Relaxed structures: Fm-3m La(111) on P63/mcm Zr5Si3(10-11)

12 cells of La(111) on 2 of Zr5Si3(10-11), with [2-31] along [11-2-3]; the film is strained by +0.8% and −2.0% in the plane and +0.9% along its normal. The learned potential PET-MAD placed the film on the substrate, for up to three pairs of terminations. DFT then relaxed up to 6 Å on each side of the interface, with the rest of the substrate held and the rest of the film rigid, and the same atoms of each slab alone.

The interface (48 La, 36 Si and 60 Zr atoms), relaxed in r2SCAN+rVV10:
144
Lattice="-3.9926 8.8683 0 -11.9779 -8.8683 0 0 0 35.84" pbc="T T F"
Zr -8.906 -5.152 6.561
Zr -10.992 -0.663 6.647
Zr -3.007 -0.663 6.647
Zr -4.914 3.717 6.561
Si -6.429 -4.295 7.041
Zr -7.939 -1.934 6.978
Si -2.437 4.573 7.041
Zr -3.946 6.935 6.978
Zr -13.904 0.679 7.545
Si -8.781 0.66 7.453
Zr -5.919 0.679 7.545
Si -0.796 0.66 7.453
Zr -11.951 -5.441 7.585
Zr -7.958 3.427 7.585
Si -10.386 -3.123 7.808
Si -6.393 5.746 7.808
Zr -12.98 -2.382 8.523
Zr -4.995 -2.382 8.523
Zr -10.955 2.041 8.49
Zr -2.969 2.041 8.49
Si -9.549 -6.047 9.095
Si -5.556 2.821 9.095
Zr -8.005 -3.674 9.236
Zr -4.012 5.195 9.236
Si -15.103 -1.009 9.521
Si -7.117 -1.009 9.521
Zr -9.945 -1.039 9.569
Zr -1.96 -1.039 9.569
Zr -11.96 -7.194 9.928
Zr -7.968 1.675 9.928
Si -13.526 -4.856 9.971
Si -9.533 4.012 9.971
Zr -10.966 -4.137 10.61
Zr -6.974 4.731 10.61
Zr -12.996 0.338 10.663
Zr -5.011 0.338 10.663
Si -10.416 1.067 11.244
Si -2.431 1.067 11.244
Zr -7.982 -5.444 11.374
Zr -3.989 3.424 11.374
Zr -14.005 -2.786 11.725
Si -8.871 -2.786 11.725
Zr -6.02 -2.786 11.725
Si -4.878 6.082 11.725
Zr -7.985 -0.119 12.086
Zr -3.993 8.749 12.086
Si -10.425 -6.622 12.205
Si -6.432 2.246 12.205
Zr -12.991 -5.893 12.791
Zr -10.964 -1.417 12.824
Zr -2.979 -1.417 12.824
Zr -8.999 2.976 12.791
Si -13.542 -0.708 13.42
Si -5.549 -0.708 13.425
Zr -11.98 1.67 13.514
Zr -3.993 1.669 13.524
Zr -9.96 -4.519 13.893
Si -7.098 -4.539 13.909
Si -3.106 4.331 13.907
Zr -5.972 4.354 13.898
Zr -7.992 -1.87 14.26
Zr -4.013 7.002 14.254
Si -9.539 0.511 14.368
Si -1.559 0.52 14.372
Zr -10.975 -7.615 14.926
Zr -6.975 1.249 14.931
Zr -12.999 -3.173 15.027
Zr -5.007 -3.179 15.026
Si -10.44 -2.434 15.614
Zr -11.99 -0.072 15.678
Zr -4.005 -0.077 15.702
Si -6.442 6.432 15.651
Si -8.88 -6.234 15.999
Si -4.868 2.635 16.018
Zr -10.017 2.588 16.072
Zr -2.025 2.59 16.096
Zr -7.96 -3.614 16.439
Zr -3.95 5.265 16.436
Si -14.43 -1.199 16.496
Si -6.433 -1.236 16.52
Zr -6.985 3.963 17.048
Zr -10.982 -4.874 17.077
Zr -9.02 -0.506 17.09
Zr -1.052 -0.471 17.108
Si -13.553 -4.212 17.84
Si -9.536 4.662 17.798
Zr -12.039 -1.822 17.951
Zr -4.051 -1.805 17.993
Zr -14.04 0.999 18.005
Zr -6.041 0.951 17.989
Si -11.203 0.814 18.168
Si -3.195 0.892 18.213
Si -5.586 5.912 18.544
Zr -8.099 -5.438 18.573
Zr -4.106 3.487 18.643
Si -9.576 -3.007 18.654
La -9.059 2.199 19.619
La -6.812 -2.197 19.75
La -14.983 -1.952 19.668
La -12.779 -6.697 19.766
La -12.037 -3.65 20.542
La -7.444 4.706 20.563
La -2.247 -0.756 20.704
La -9.621 -0.692 20.68
La -12.76 0.526 20.835
La -5.381 1.262 20.837
La -8.936 -4.79 21.357
La -3.995 4.276 21.544
La -5.304 -1.01 23.441
La -15.311 0.196 23.357
La -9.353 4.425 23.358
La -11.683 -1.475 23.601
La -8.445 0.969 23.591
La -2.49 1.604 23.622
La -11.576 -5.268 23.684
La -5.913 6.564 23.669
La -8.323 -2.697 23.783
La -11.932 2.2 23.785
La -14.351 -3.145 23.902
La -5.921 3.088 23.988
La -12.44 -6.87 26.801
La -9.445 -4.653 26.801
La -12.772 -3.175 26.801
La -6.451 -2.436 26.801
La -9.778 -0.958 26.801
La -3.456 -0.219 26.801
La -13.105 0.52 26.801
La -6.783 1.259 26.801
La -10.111 2.737 26.801
La -3.789 3.476 26.801
La -7.116 4.954 26.801
La -4.122 7.172 26.801
La -11.539 -4.897 29.603
La -8.545 -2.68 29.603
La -11.872 -1.202 29.603
La -5.55 -0.463 29.603
La -15.199 0.276 29.603
La -8.877 1.015 29.603
La -2.556 1.754 29.603
La -12.204 2.493 29.603
La -5.883 3.232 29.603
La -9.21 4.71 29.603
La -2.888 5.45 29.603
La -6.215 6.928 29.603

The slab of P63/mcm Zr5Si3(10-11) alone (36 Si and 60 Zr atoms), relaxed in r2SCAN+rVV10:
96
Lattice="-3.9926 8.8683 0 -11.9779 -8.8683 0 0 0 25.6" pbc="T T F"
Zr -8.906 -5.152 6.812
Zr -4.914 3.717 6.812
Zr -10.992 -0.663 6.899
Zr -3.007 -0.663 6.899
Zr -7.939 -1.934 7.23
Zr -3.946 6.935 7.23
Si -6.429 -4.295 7.293
Si -2.437 4.573 7.293
Si -8.781 0.66 7.705
Si -0.796 0.66 7.705
Zr -11.951 -5.441 7.837
Zr -13.904 0.679 7.797
Zr -5.919 0.679 7.797
Zr -7.958 3.427 7.837
Si -10.386 -3.123 8.059
Si -6.393 5.746 8.059
Zr -10.955 2.041 8.742
Zr -2.969 2.041 8.742
Zr -12.98 -2.382 8.775
Zr -4.995 -2.382 8.775
Si -9.549 -6.047 9.347
Si -5.556 2.821 9.347
Zr -8.005 -3.674 9.488
Zr -4.012 5.195 9.488
Si -15.103 -1.009 9.772
Zr -9.945 -1.039 9.821
Si -7.117 -1.009 9.772
Zr -1.96 -1.039 9.821
Zr -11.96 -7.194 10.18
Si -13.526 -4.856 10.223
Zr -7.968 1.675 10.18
Si -9.533 4.012 10.223
Zr -10.966 -4.137 10.862
Zr -12.996 0.338 10.915
Zr -5.011 0.338 10.915
Zr -6.974 4.731 10.862
Si -10.416 1.067 11.495
Si -2.431 1.067 11.495
Zr -7.982 -5.444 11.625
Zr -3.989 3.424 11.625
Zr -14.005 -2.786 11.977
Si -8.871 -2.786 11.977
Zr -6.02 -2.786 11.977
Si -4.878 6.082 11.977
Zr -7.985 -0.119 12.338
Zr -3.993 8.749 12.338
Si -10.425 -6.622 12.457
Si -6.432 2.246 12.457
Zr -12.991 -5.893 13.043
Zr -8.999 2.976 13.043
Zr -10.964 -1.417 13.076
Zr -2.979 -1.417 13.076
Si -13.545 -0.716 13.688
Si -5.56 -0.716 13.688
Zr -11.979 1.666 13.765
Zr -3.994 1.666 13.765
Zr -9.969 -4.5 14.139
Zr -5.977 4.368 14.139
Si -7.103 -4.545 14.17
Si -3.11 4.323 14.17
Zr -8.027 -1.872 14.523
Zr -4.034 6.996 14.523
Si -9.534 0.519 14.606
Si -1.549 0.519 14.606
Zr -10.958 -7.604 15.188
Zr -6.965 1.265 15.188
Zr -12.973 -3.172 15.262
Zr -4.987 -3.172 15.262
Zr -11.963 -0.109 15.929
Zr -3.978 -0.109 15.929
Si -10.43 -2.504 16.012
Si -6.437 6.365 16.012
Si -8.838 -6.229 16.268
Si -4.846 2.639 16.268
Zr -10.001 2.532 16.365
Zr -2.015 2.532 16.365
Zr -7.893 -3.579 16.72
Si -14.421 -1.148 16.719
Si -6.436 -1.148 16.719
Zr -3.901 5.289 16.72
Zr -11.006 -4.967 17.302
Zr -9.068 -0.472 17.315
Zr -1.082 -0.472 17.315
Zr -7.013 3.901 17.302
Si -13.53 -4.26 17.989
Si -9.538 4.608 17.989
Zr -12.16 -1.918 18.245
Zr -4.175 -1.918 18.245
Zr -13.955 1.029 18.237
Zr -5.969 1.029 18.237
Si -11.27 0.838 18.434
Si -3.284 0.838 18.433
Si -9.71 -2.922 18.547
Si -5.717 5.946 18.547
Zr -7.992 -5.436 18.824
Zr -3.999 3.432 18.824

The strained slab of Fm-3m La(111) alone (48 La atoms), relaxed in r2SCAN+rVV10:
48
Lattice="-3.9926 8.8683 0 -11.9779 -8.8683 0 0 0 22.4" pbc="T T F"
La -11.352 -4.759 6.84
La -8.392 -2.614 6.837
La -11.678 -1.119 6.843
La -5.364 -0.325 6.84
La -15.067 0.351 6.837
La -8.723 1.084 6.775
La -2.403 1.819 6.838
La -11.989 2.586 6.831
La -5.69 3.315 6.846
La -9.077 4.783 6.836
La -2.733 5.516 6.775
La -5.999 7.022 6.83
La -10.001 -6.528 9.644
La -4.012 -2.094 9.643
La -13.355 -5.077 9.655
La -7.036 -4.323 9.72
La -10.345 -2.815 9.725
La -13.692 -1.39 9.67
La -7.367 -0.643 9.654
La -1.046 0.11 9.721
La -10.672 0.886 9.665
La -4.355 1.618 9.726
La -7.703 3.045 9.672
La -4.684 5.32 9.664
La -12.3 -6.851 12.778
La -9.306 -4.634 12.778
La -12.633 -3.156 12.778
La -6.311 -2.417 12.778
La -9.639 -0.939 12.778
La -3.317 -0.2 12.778
La -12.966 0.539 12.778
La -6.644 1.278 12.778
La -9.971 2.756 12.778
La -3.65 3.495 12.778
La -6.977 4.973 12.778
La -3.982 7.19 12.778
La -11.4 -4.878 15.581
La -8.405 -2.661 15.581
La -11.732 -1.183 15.581
La -5.411 -0.444 15.581
La -15.06 0.295 15.581
La -8.738 1.034 15.581
La -2.416 1.773 15.581
La -12.065 2.512 15.581
La -5.744 3.251 15.581
La -9.071 4.729 15.581
La -2.749 5.468 15.581
La -6.076 6.946 15.581

The slab of P63/mcm Zr5Si3(10-11) alone (36 Si and 60 Zr atoms), relaxed in r2SCAN+rVV10:
96
Lattice="-3.9926 8.8683 0 -11.9779 -8.8683 0 0 0 25.6" pbc="T T F"
Zr -8.911 -5.164 6.574
Zr -4.919 3.704 6.574
Si -6.432 -4.263 7.047
Zr -7.974 -1.924 7.009
Si -2.439 4.605 7.047
Zr -3.981 6.945 7.009
Zr -13.945 0.715 7.543
Si -8.726 0.69 7.486
Zr -5.959 0.715 7.543
Si -0.741 0.69 7.486
Zr -11.963 -5.481 7.568
Zr -7.97 3.387 7.568
Si -10.379 -3.214 7.876
Si -6.386 5.654 7.876
Zr -12.983 -2.381 8.526
Zr -4.997 -2.381 8.526
Zr -10.955 2.053 8.493
Zr -2.97 2.053 8.493
Si -9.555 -6.03 9.104
Si -5.563 2.839 9.104
Zr -7.99 -3.663 9.251
Zr -3.997 5.205 9.251
Si -15.112 -1.007 9.522
Zr -9.969 -1.036 9.511
Si -7.127 -1.007 9.522
Zr -1.984 -1.036 9.511
Zr -11.966 -7.185 9.944
Zr -7.974 1.683 9.944
Si -13.531 -4.847 9.953
Si -9.538 4.021 9.953
Zr -10.976 -4.127 10.629
Zr -12.997 0.325 10.648
Zr -5.012 0.325 10.648
Zr -6.983 4.742 10.629
Si -10.422 1.056 11.228
Si -2.437 1.056 11.228
Zr -7.978 -5.443 11.369
Zr -3.985 3.426 11.369
Zr -13.994 -2.787 11.716
Si -8.872 -2.772 11.728
Zr -6.009 -2.787 11.716
Si -4.879 6.097 11.728
Zr -7.985 -0.119 12.08
Zr -3.993 8.749 12.08
Si -10.425 -6.622 12.199
Si -6.432 2.246 12.199
Zr -12.991 -5.893 12.785
Zr -10.964 -1.417 12.818
Zr -2.979 -1.417 12.818
Zr -8.999 2.976 12.785
Si -13.531 -0.688 13.403
Si -5.546 -0.688 13.403
Zr -11.978 1.678 13.523
Zr -3.993 1.678 13.523
Zr -9.964 -4.519 13.89
Si -7.088 -4.528 13.868
Zr -5.971 4.349 13.89
Si -3.096 4.34 13.868
Zr -7.999 -1.861 14.234
Zr -4.007 7.007 14.234
Si -9.533 0.524 14.369
Si -1.548 0.524 14.369
Zr -10.96 -7.629 14.955
Zr -12.979 -3.168 14.973
Zr -4.993 -3.168 14.973
Zr -6.967 1.24 14.954
Si -10.428 -2.455 15.661
Zr -11.984 -0.105 15.665
Zr -3.999 -0.105 15.665
Si -6.436 6.413 15.661
Si -8.841 -6.314 16.116
Zr -9.977 2.61 16.1
Si -4.849 2.554 16.116
Zr -1.992 2.61 16.1
Zr -7.988 -3.644 16.36
Zr -3.995 5.224 16.36
Si -14.403 -1.269 16.501
Si -6.418 -1.269 16.501
Zr -10.976 -4.915 17.085
Zr -9.016 -0.482 17.118
Zr -1.031 -0.482 17.118
Zr -6.984 3.954 17.085
Si -13.579 -4.082 17.731
Si -5.594 -4.082 17.731
Zr -11.99 -1.836 18.02
Zr -4.005 -1.836 18.02
Zr -14.02 0.862 18.057
Si -11.268 0.915 18.144
Zr -6.035 0.861 18.057
Si -3.283 0.915 18.144
Zr -7.966 -5.371 18.628
Si -9.552 -3.025 18.56
Zr -3.973 3.497 18.628
Si -5.559 5.843 18.56
Zr -7.05 -2.158 19.031
Zr -3.057 6.71 19.031

The interface (48 La, 36 Si and 60 Zr atoms), relaxed in r2SCAN+rVV10:
144
Lattice="-3.9926 8.8683 0 -11.9779 -8.8683 0 0 0 35.84" pbc="T T F"
Zr -7.935 -1.886 6.545
Zr -3.942 6.983 6.545
Si -6.25 -4.357 6.791
Si -2.258 4.512 6.791
Si -8.699 0.726 6.958
Si -0.714 0.726 6.958
Zr -11.791 -5.425 7.085
Zr -13.99 0.55 7.083
Zr -6.004 0.55 7.083
Zr -7.799 3.443 7.085
Si -10.44 -3.078 7.411
Si -6.447 5.79 7.411
Zr -10.913 2.037 7.978
Zr -2.928 2.037 7.978
Zr -12.956 -2.322 8.053
Zr -4.97 -2.322 8.053
Si -9.529 -6.156 8.628
Zr -8.068 -3.708 8.64
Si -5.536 2.712 8.628
Zr -4.075 5.16 8.64
Zr -9.964 -0.989 9.022
Zr -1.979 -0.989 9.022
Si -15.122 -1.046 9.062
Si -7.137 -1.046 9.062
Si -13.528 -4.819 9.341
Si -9.535 4.05 9.341
Zr -11.978 -7.185 9.437
Zr -7.986 1.683 9.437
Zr -10.976 -4.138 10.093
Zr -6.984 4.73 10.093
Zr -12.999 0.302 10.162
Zr -5.014 0.302 10.162
Si -10.423 1.067 10.724
Si -2.437 1.067 10.724
Zr -7.961 -5.442 10.821
Zr -3.969 3.427 10.821
Zr -13.997 -2.802 11.2
Si -8.867 -2.775 11.189
Zr -6.012 -2.802 11.2
Si -4.874 6.094 11.189
Zr -7.985 -0.119 11.565
Zr -3.993 8.749 11.565
Si -10.425 -6.622 11.684
Si -6.432 2.246 11.684
Zr -12.991 -5.893 12.27
Zr -10.964 -1.417 12.303
Zr -2.979 -1.417 12.303
Zr -8.999 2.976 12.27
Si -13.531 -0.688 12.888
Si -5.546 -0.688 12.888
Zr -11.978 1.678 13.008
Zr -3.993 1.678 13.008
Si -7.098 -4.518 13.348
Si -3.097 4.345 13.33
Zr -9.96 -4.522 13.377
Zr -5.959 4.341 13.376
Zr -8.005 -1.858 13.719
Zr -4.004 7.004 13.709
Si -9.548 0.502 13.838
Si -1.56 0.509 13.84
Zr -10.972 -7.626 14.437
Zr -6.989 1.242 14.431
Zr -13.004 -3.164 14.486
Zr -5.019 -3.15 14.481
Si -10.454 -2.44 15.113
Si -6.45 6.403 15.126
Zr -11.985 -0.086 15.181
Zr -3.976 -0.071 15.218
Si -8.864 -6.272 15.546
Zr -10.024 2.603 15.491
Si -4.891 2.582 15.536
Zr -2.045 2.598 15.513
Zr -3.946 5.217 15.831
Zr -7.974 -3.602 15.873
Si -14.414 -1.188 15.944
Si -6.428 -1.172 15.951
Zr -10.982 -4.909 16.525
Zr -1.034 -0.518 16.54
Zr -7.011 3.948 16.536
Zr -9.041 -0.492 16.582
Si -13.531 -4.266 17.344
Si -9.593 4.662 17.254
Zr -12.07 -1.863 17.504
Zr -4.066 -1.895 17.502
Zr -13.914 0.922 17.605
Zr -5.949 0.925 17.634
Si -11.148 0.883 17.704
Si -3.126 0.727 17.896
Si -5.593 5.812 17.953
Zr -7.994 -5.337 18.136
Si -9.574 -2.957 18.055
Zr -3.956 3.462 18.091
Zr -8.866 2.166 18.415
Zr -12.772 -6.82 18.453
Zr -7.062 -2.001 18.52
Zr -3.072 6.704 18.452
La -10.815 -4.839 20.146
La -1.528 -1.088 20.236
La -10.606 -1.016 20.197
La -8.961 4.935 20.299
La -5.87 3.806 20.432
La -13.835 -3.814 20.516
La -4.915 -0.683 20.686
La -11.402 2.166 20.741
La -14.271 0.272 20.77
La -7.695 0.625 20.857
La -2.765 2.007 20.89
La -8.245 -3.018 21.352
La -12.023 -6.793 23.321
La -12.035 -3.108 23.442
La -9.374 2.821 23.376
La -3.526 6.984 23.419
La -2.785 -0.252 23.601
La -12.521 0.426 23.648
La -5.917 1.408 23.619
La -6.67 5.305 23.606
La -8.963 -4.963 23.844
La -9.316 -0.92 23.755
La -5.792 -2.358 23.93
La -3.367 3.7 23.908
La -11.035 -5.069 26.79
La -8.04 -2.852 26.79
La -11.367 -1.374 26.79
La -5.046 -0.635 26.79
La -14.694 0.105 26.79
La -8.373 0.844 26.79
La -2.051 1.583 26.79
La -11.7 2.322 26.79
La -5.378 3.061 26.79
La -8.706 4.539 26.79
La -2.384 5.278 26.79
La -5.711 6.756 26.79
La -11.935 -7.042 29.592
La -8.941 -4.825 29.592
La -12.268 -3.347 29.592
La -5.946 -2.608 29.592
La -9.273 -1.13 29.592
La -2.952 -0.391 29.592
La -12.601 0.349 29.592
La -6.279 1.088 29.592
La -9.606 2.566 29.592
La -3.284 3.305 29.592
La -6.612 4.783 29.592
La -3.617 7 29.592

The slab of P63/mcm Zr5Si3(10-11) alone (36 Si and 60 Zr atoms), relaxed in r2SCAN+rVV10:
96
Lattice="-3.9926 8.8683 0 -11.9779 -8.8683 0 0 0 25.6" pbc="T T F"
Zr -7.935 -1.886 6.812
Zr -3.942 6.983 6.812
Si -6.25 -4.357 7.057
Si -2.258 4.512 7.057
Si -8.699 0.726 7.225
Si -0.714 0.726 7.225
Zr -13.99 0.55 7.349
Zr -6.004 0.55 7.349
Zr -11.791 -5.425 7.351
Zr -7.799 3.443 7.351
Si -10.44 -3.078 7.678
Si -6.447 5.79 7.678
Zr -10.913 2.037 8.244
Zr -2.928 2.037 8.244
Zr -12.956 -2.322 8.32
Zr -4.97 -2.322 8.32
Si -9.529 -6.156 8.895
Zr -8.068 -3.708 8.906
Si -5.536 2.712 8.895
Zr -4.075 5.16 8.906
Si -15.122 -1.046 9.328
Zr -9.964 -0.989 9.289
Si -7.137 -1.046 9.328
Zr -1.979 -0.989 9.289
Si -13.528 -4.819 9.607
Si -9.535 4.05 9.607
Zr -11.978 -7.185 9.703
Zr -7.986 1.683 9.703
Zr -10.976 -4.138 10.36
Zr -12.999 0.302 10.429
Zr -5.014 0.302 10.429
Zr -6.984 4.73 10.36
Si -10.423 1.067 10.991
Si -2.437 1.067 10.991
Zr -7.961 -5.442 11.088
Zr -3.969 3.427 11.088
Zr -13.997 -2.802 11.467
Si -8.867 -2.775 11.456
Zr -6.012 -2.802 11.467
Si -4.874 6.094 11.456
Zr -7.985 -0.119 11.831
Zr -3.993 8.749 11.831
Si -10.425 -6.622 11.951
Si -6.432 2.246 11.951
Zr -12.991 -5.893 12.536
Zr -8.999 2.976 12.536
Zr -10.964 -1.417 12.569
Zr -2.979 -1.417 12.569
Si -13.531 -0.688 13.155
Si -5.546 -0.688 13.155
Zr -11.978 1.678 13.274
Zr -3.993 1.678 13.274
Zr -9.96 -4.524 13.643
Si -7.096 -4.518 13.605
Zr -5.967 4.345 13.643
Si -3.103 4.351 13.605
Zr -7.992 -1.861 13.982
Zr -3.999 7.008 13.982
Si -9.544 0.493 14.118
Si -1.559 0.493 14.118
Zr -10.974 -7.626 14.701
Zr -12.997 -3.16 14.746
Zr -5.011 -3.16 14.746
Zr -6.981 1.242 14.701
Si -10.437 -2.443 15.374
Zr -11.993 -0.101 15.438
Zr -4.008 -0.101 15.438
Si -6.444 6.426 15.374
Si -8.856 -6.289 15.83
Zr -10.018 2.613 15.765
Si -4.863 2.579 15.83
Zr -2.033 2.613 15.765
Zr -7.959 -3.631 16.122
Zr -3.966 5.237 16.122
Si -14.419 -1.228 16.252
Si -6.433 -1.228 16.252
Zr -10.97 -4.906 16.838
Zr -6.977 3.963 16.838
Zr -9.017 -0.499 16.89
Zr -1.031 -0.499 16.89
Si -13.573 -4.219 17.583
Si -9.58 4.649 17.583
Zr -11.994 -1.889 17.758
Zr -4.009 -1.889 17.758
Zr -13.95 0.892 17.824
Zr -5.965 0.892 17.824
Si -11.15 0.883 17.964
Si -3.164 0.883 17.964
Si -9.522 -2.99 18.335
Si -5.529 5.878 18.335
Zr -8.06 -5.383 18.379
Zr -4.067 3.485 18.379
Zr -12.878 -6.691 18.652
Zr -8.885 2.177 18.652
Zr -7.034 -2.164 18.764
Zr -3.042 6.704 18.764
